Relaxed surfaces of ZrNbAl6 (P4/mmm)

Miller indices refer to the conventional cell with roughly a = 3.9 Å, c = 8.8 Å. A slab's termination, or an adsorbate's site, needn't be the most stable one. Unless it was free, the lattice is the bulk crystal's, which may come from another functional.

A (112) slab (30 Al, 5 Nb and 5 Zr atoms), relaxed in r2SCAN:
40
Lattice="5.491 0 0 0 10.3758 0 0 0 24.3763" pbc="T T F"
Al 2.745 2.334 7.427
Al 1.311 4.741 7.548
Al 4.18 4.741 7.548
Zr 0 7.48 7.501
Al 2.745 7.985 7.578
Al 1.311 10.236 7.583
Al 4.18 10.236 7.583
Nb 0 2.248 7.681
Zr 2.745 6.046 9.731
Al 0 5.99 9.822
Al 0 0.847 9.933
Nb 2.745 0.823 9.879
Al 1.371 3.351 9.861
Al 4.12 3.351 9.861
Al 1.342 8.673 9.889
Al 4.149 8.673 9.889
Al 1.376 1.936 12.2
Al 4.115 1.936 12.2
Zr 0 4.564 12.188
Al 2.745 4.564 12.188
Al 1.376 7.191 12.176
Al 4.115 7.191 12.176
Nb 0 9.752 12.188
Al 2.745 9.752 12.188
Al 0 8.281 14.443
Al 1.342 0.455 14.487
Al 4.149 0.455 14.487
Al 1.371 5.777 14.515
Al 4.12 5.777 14.515
Nb 2.745 8.305 14.498
Al 0 3.138 14.554
Zr 2.745 3.082 14.645
Nb 0 6.88 16.696
Al 2.745 1.143 16.798
Al 1.311 4.387 16.828
Al 4.18 4.387 16.828
Al 1.311 9.268 16.793
Al 4.18 9.268 16.793
Zr 0 1.648 16.875
Al 2.745 6.794 16.95

A (101) slab (36 Al, 6 Nb and 6 Zr atoms), relaxed in r2SCAN:
48
Lattice="7.7654 0 0 0 9.6219 0 0 0 25.6577" pbc="T T F"
Al 1.949 0.198 7.663
Al 7.738 4.216 7.723
Al 7.635 1.447 8.434
Al 1.923 5.9 8.427
Al 5.836 5.934 8.424
Al 4.001 1.452 8.475
Zr 0.08 8.077 9.099
Zr 3.815 8.074 9.111
Nb 1.933 3.186 9.366
Nb 5.842 3.242 9.423
Al 3.875 5.165 10.085
Al 5.827 0.474 10.164
Al 0.002 5.223 10.224
Al 1.941 0.515 10.262
Al 1.936 7.24 11.007
Al 5.835 7.313 10.952
Al 3.886 2.49 11.094
Al 7.764 2.458 11.104
Al 1.951 4.438 11.944
Al 3.895 9.306 11.912
Al 7.757 9.307 11.919
Al 5.82 4.438 11.955
Nb 1.943 1.683 12.829
Nb 5.826 1.672 12.829
Zr 3.886 6.483 12.805
Zr 0.003 6.493 12.853
Al 0.012 3.67 13.746
Al 3.874 3.669 13.738
Al 1.937 8.539 13.702
Al 5.834 8.539 13.714
Al 0.003 0.865 14.564
Al 3.881 0.896 14.554
Al 1.953 5.664 14.706
Al 5.819 5.737 14.651
Al 5.824 2.84 15.396
Al 3.885 7.754 15.433
Al 1.945 2.881 15.494
Al 7.757 7.812 15.572
Nb 1.959 0.112 16.235
Nb 5.816 0.169 16.292
Zr 7.698 4.902 16.546
Zr 3.962 4.9 16.559
Al 0.119 1.903 17.182
Al 3.753 1.908 17.224
Al 1.953 7.043 17.234
Al 5.806 7.076 17.231
Al 3.855 8.761 17.934
Al 5.831 3.157 17.995

A (001) slab (12 Al, 2 Nb and 2 Zr atoms), relaxed in r2SCAN with the first 8 atoms held:
16
Lattice="3.8827 0 0 0 3.8827 0 0 0 30.3515" pbc="T T F"
Al 1.941 0 11.792
Al 0 1.941 11.792
Zr 0 0 14.048
Al 1.941 1.941 14.048
Al 1.941 0 16.304
Al 0 1.941 16.304
Al 0 0 18.45
Nb 1.941 1.941 18.45
Al 1.941 0 7.562
Al 0 1.941 7.562
Nb 1.941 1.941 9.589
Al 0 0 9.714
Al 1.941 0 20.596
Al 0 1.941 20.596
Al 1.941 1.941 22.676
Zr 0 0 22.889

A (113) slab (72 Al, 12 Nb and 12 Zr atoms), relaxed in r2SCAN:
96
Lattice="5.491 0 0 0 24.1118 0 0 0 27.0292" pbc="T T F"
Zr 2.745 22.322 7.536
Al 0 22.795 7.698
Al 1.436 0.847 8.12
Al 4.055 0.847 8.12
Al 1.36 13.058 8.065
Al 4.131 13.058 8.065
Al 0 3.292 8.445
Al 2.745 15.448 8.425
Nb 2.745 3.161 8.667
Nb 0 15.305 8.656
Al 1.439 5.62 9.019
Al 4.052 5.62 9.019
Al 1.313 17.751 8.991
Al 4.178 17.751 8.991
Al 2.745 20.143 9.168
Zr 0 20.425 9.347
Zr 2.745 8.284 9.5
Al 0 8.718 9.62
Al 1.408 10.955 9.982
Al 4.083 10.955 9.982
Al 1.402 22.959 10.066
Al 4.089 22.959 10.066
Al 0 13.391 10.524
Nb 2.745 13.394 10.525
Nb 0 1.347 10.551
Al 2.745 1.333 10.608
Al 1.374 3.81 11.02
Al 4.117 3.81 11.02
Al 1.367 15.901 11.011
Al 4.124 15.901 11.011
Zr 0 6.475 11.408
Al 0 18.506 11.449
Al 2.745 6.391 11.495
Zr 2.745 18.491 11.46
Al 1.371 21.066 11.991
Al 4.12 21.066 11.991
Al 1.398 9.022 12.052
Al 4.093 9.022 12.052
Nb 0 11.503 12.485
Al 2.745 11.523 12.513
Al 0 23.587 12.534
Nb 2.745 23.559 12.537
Al 1.374 1.96 13.036
Al 4.117 1.96 13.036
Al 1.371 14.026 13.003
Al 4.12 14.026 13.003
Zr 2.745 4.548 13.526
Al 0 4.564 13.516
Zr 0 16.614 13.503
Al 2.745 16.598 13.513
Al 1.374 7.136 14.026
Al 4.117 7.136 14.026
Al 1.371 19.202 13.994
Al 4.12 19.202 13.994
Al 0 9.639 14.517
Nb 2.745 9.659 14.544
Nb 0 21.715 14.492
Al 2.745 21.687 14.495
Al 1.374 0.096 15.038
Al 4.117 0.096 15.038
Al 1.348 12.14 14.977
Al 4.143 12.14 14.977
Al 0 14.772 15.534
Zr 0 2.671 15.569
Al 2.745 2.656 15.58
Zr 2.745 14.687 15.622
Al 1.379 5.261 16.018
Al 4.112 5.261 16.018
Al 1.371 17.352 16.009
Al 4.12 17.352 16.009
Al 0 19.829 16.421
Nb 0 7.768 16.504
Al 2.745 7.771 16.505
Nb 2.745 19.815 16.478
Al 1.337 10.207 17.047
Al 4.154 10.207 17.047
Al 1.343 22.315 16.964
Al 4.148 22.315 16.964
Al 2.745 12.444 17.409
Zr 0 12.878 17.529
Zr 2.745 0.737 17.682
Al 0 1.019 17.861
Al 1.432 3.412 18.038
Al 4.059 3.412 18.038
Al 1.306 15.542 18.01
Al 4.185 15.542 18.01
Nb 2.745 5.857 18.374
Nb 0 18.001 18.362
Al 0 5.715 18.605
Al 2.745 17.87 18.584
Al 1.309 20.315 18.909
Al 4.182 20.315 18.909
Al 1.385 8.104 18.965
Al 4.106 8.104 18.965
Al 2.745 22.479 19.331
Zr 0 22.952 19.494
